Relaxed structures: P63/mmc Tm(0001) on P-3m1 Li2CeN2(0001)

1 cell of Tm(0001) on 1 of Li2CeN2(0001), with [2-1-10] along [11-20]; the film is strained by +0.6% and +0.6% in the plane and −0.5% along its normal. The learned potential PET-MAD placed the film on the substrate, for up to three pairs of terminations. DFT then relaxed up to 6 Å on each side of the interface, with the rest of the substrate held and the rest of the film rigid, and the same atoms of each slab alone.

The interface (5 Ce, 10 Li, 10 N and 5 Tm atoms), relaxed in r2SCAN+rVV10:
30
Lattice="3.5693 0 0 -1.7847 3.0911 0 0 0 53.76" pbc="T T F"
Li 1.791 1.033 7.456
N 0.003 2.059 8.321
Ce 0.008 0.004 9.572
N 1.789 1.028 10.792
Li 0 2.059 11.709
Li 1.785 1.03 12.792
N 0 2.061 13.7
Ce 0 0 14.935
N 1.785 1.03 16.17
Li 0 2.061 17.079
Li 1.785 1.03 18.22
N 0 2.061 19.129
Ce 0 0 20.364
N 1.785 1.03 21.598
Li 0 2.061 22.507
Li 1.785 1.03 23.648
N 0 2.061 24.557
Ce 0 0 25.792
N 1.785 1.03 27.027
Li 0 2.061 27.936
Li 1.785 1.03 29.046
N 0 2.061 29.998
Ce 0 0 31.193
N 1.785 1.03 32.693
Li 0 2.061 33.091
Tm 1.785 1.03 34.965
Tm -0.002 2.063 37.707
Tm 1.78 1.033 40.452
Tm -0.004 2.06 43.335
Tm 1.781 1.019 46.107

The slab of P-3m1 Li2CeN2(0001) alone (5 Ce, 10 Li and 10 N atoms), relaxed in r2SCAN+rVV10:
25
Lattice="3.5693 0 0 -1.7847 3.0911 0 0 0 40.32" pbc="T T F"
Li 1.791 1.033 7.246
N 0.003 2.059 8.112
Ce 0.008 0.004 9.363
N 1.789 1.028 10.582
Li 0 2.059 11.5
Li 1.785 1.03 12.582
N 0 2.061 13.491
Ce 0 0 14.726
N 1.785 1.03 15.961
Li 0 2.061 16.869
Li 1.785 1.03 18.011
N 0 2.061 18.92
Ce 0 0 20.154
N 1.785 1.03 21.389
Li 0 2.061 22.298
Li 1.785 1.03 23.439
N 0 2.061 24.348
Ce 0 0 25.583
N 1.785 1.03 26.817
Li 0 2.061 27.726
Li 1.784 1.03 28.851
N -0.001 2.06 29.76
Ce 1.783 3.091 30.992
N 1.782 1.03 32.235
Li -0.002 2.06 33.106

The strained slab of P63/mmc Tm(0001) alone (5 Tm atoms), relaxed in r2SCAN+rVV10:
5
Lattice="3.5693 0 0 -1.7847 3.0911 0 0 0 25.6" pbc="T T F"
Tm 1.804 1.026 7.366
Tm 0.006 2.064 10.056
Tm 1.789 1.033 12.808
Tm 0.005 2.061 15.691
Tm 1.79 1.02 18.463
